Relaxed surfaces of LaGaSe2 (Pmc21)

Miller indices refer to the conventional cell with roughly a = 4.2 Å, b = 4.1 Å, c = 10.9 Å. A slab's termination, or an adsorbate's site, needn't be the most stable one. Unless it was free, the lattice is the bulk crystal's, which may come from another functional.

A (110) slab (8 Ga, 8 La and 16 Se atoms), relaxed in r2SCAN+rVV10:
32
Lattice="5.8697 0 0 0 10.8825 0 0 0 25.9033" pbc="T T F"
Se 5.055 0.67 7.592
Se 2.179 3.101 7.748
Ga 4.768 3.208 7.82
La 2.145 0.146 7.925
Se 3.635 6.228 9.116
La 0.704 5.421 9.168
Se 0.742 8.593 9.211
Ga 3.35 8.594 9.565
Ga 2.487 3.2 10.319
Se 5.09 3.141 10.639
La 5.11 0.014 10.693
Se 2.175 0.804 10.778
Ga 0.968 8.612 11.962
La 3.68 5.449 12.111
Se 0.748 6.182 12.157
Se 3.632 8.588 12.161
Se 5.201 0.74 13.746
Se 2.317 3.147 13.742
La 2.269 0.008 13.792
Ga 4.982 3.171 13.942
Se 3.774 6.245 15.125
La 0.839 5.456 15.211
Se 0.859 8.582 15.264
Ga 3.462 8.642 15.584
Ga 2.599 3.153 16.339
Se 5.208 3.152 16.692
La 5.245 10.862 16.736
Se 2.314 0.787 16.787
La 3.804 5.587 17.978
Ga 1.181 8.649 18.083
Se 3.77 8.542 18.155
Se 0.894 6.111 18.311

A (110) slab (8 Ga, 8 La and 16 Se atoms), relaxed in r2SCAN+rVV10 with the first 14 atoms held:
32
Lattice="5.8697 0 0 0 10.8825 0 0 0 26.512" pbc="T T F"
La 0.744 5.438 11.034
Se 3.674 6.207 11.04
Se 0.728 8.577 11.051
Se 2.196 0.766 12.538
Se 5.142 3.136 12.526
La 5.125 10.879 12.543
Ga 1.915 3.183 12.823
Ga 1.06 8.624 13.689
La 3.719 5.438 13.969
Se 0.779 6.207 13.974
Se 3.702 8.577 13.986
Se 5.17 0.766 15.472
Se 2.247 3.136 15.461
La 2.23 10.879 15.478
Se 0.661 6.158 7.937
Se 3.654 8.558 8.118
Ga 0.36 8.684 8.145
La 3.622 5.561 8.201
Se 2.228 3.157 9.441
La 2.186 0.043 9.529
Se 5.116 0.782 9.537
Ga 4.76 3.16 9.924
Ga 3.91 8.642 10.71
Ga 4.934 3.2 15.802
Ga 4.084 8.601 16.588
La 0.788 5.485 16.983
Se 3.728 6.223 16.975
Se 0.747 8.598 17.071
La 5.222 0.119 18.311
Se 5.19 3.117 18.394
Ga 2.615 3.243 18.367
Se 2.314 0.716 18.576

A (110) slab (12 Ga, 12 La and 24 Se atoms), relaxed in r2SCAN+rVV10 with the first 16 atoms held:
48
Lattice="5.8697 0 0 0 10.8825 0 0 0 31.7724" pbc="T T F"
Se 5.17 0.766 13.701
Se 2.247 3.136 13.689
La 2.23 10.879 13.706
Ga 4.889 3.183 13.986
Ga 4.035 8.624 14.852
La 0.824 5.438 15.132
Se 3.753 6.207 15.137
Se 0.807 8.577 15.149
Se 2.275 0.766 16.635
Se 5.222 3.136 16.624
La 5.205 10.879 16.641
Ga 1.994 3.183 16.92
Ga 1.139 8.624 17.787
La 3.798 5.438 18.066
Se 0.858 6.207 18.072
Se 3.782 8.577 18.083
Se 5.025 0.645 7.538
Se 2.145 3.076 7.691
La 2.113 0.138 7.844
Ga 4.723 3.192 7.775
La 0.681 5.387 9.115
Se 3.613 6.185 9.084
Se 0.733 8.566 9.145
Ga 3.369 8.555 9.433
Ga 2.434 3.169 10.308
La 5.092 0.012 10.633
Se 5.062 3.111 10.575
Se 2.157 0.763 10.7
Ga 0.945 8.586 11.868
La 3.662 5.377 12.108
Se 0.731 6.164 12.096
Se 3.649 8.568 12.107
Se 5.297 0.723 19.676
Se 2.379 3.127 19.665
La 2.367 10.818 19.664
Ga 5.083 3.145 19.905
La 0.936 5.453 21.139
Se 3.871 6.205 21.073
Se 0.967 8.552 21.198
Ga 3.594 8.611 21.464
Ga 2.66 3.114 22.34
Se 5.296 3.125 22.627
Se 2.416 0.744 22.688
La 5.348 10.828 22.657
La 3.915 5.579 23.928
Ga 1.305 8.634 23.998
Se 3.883 8.518 24.081
Se 1.003 6.086 24.235
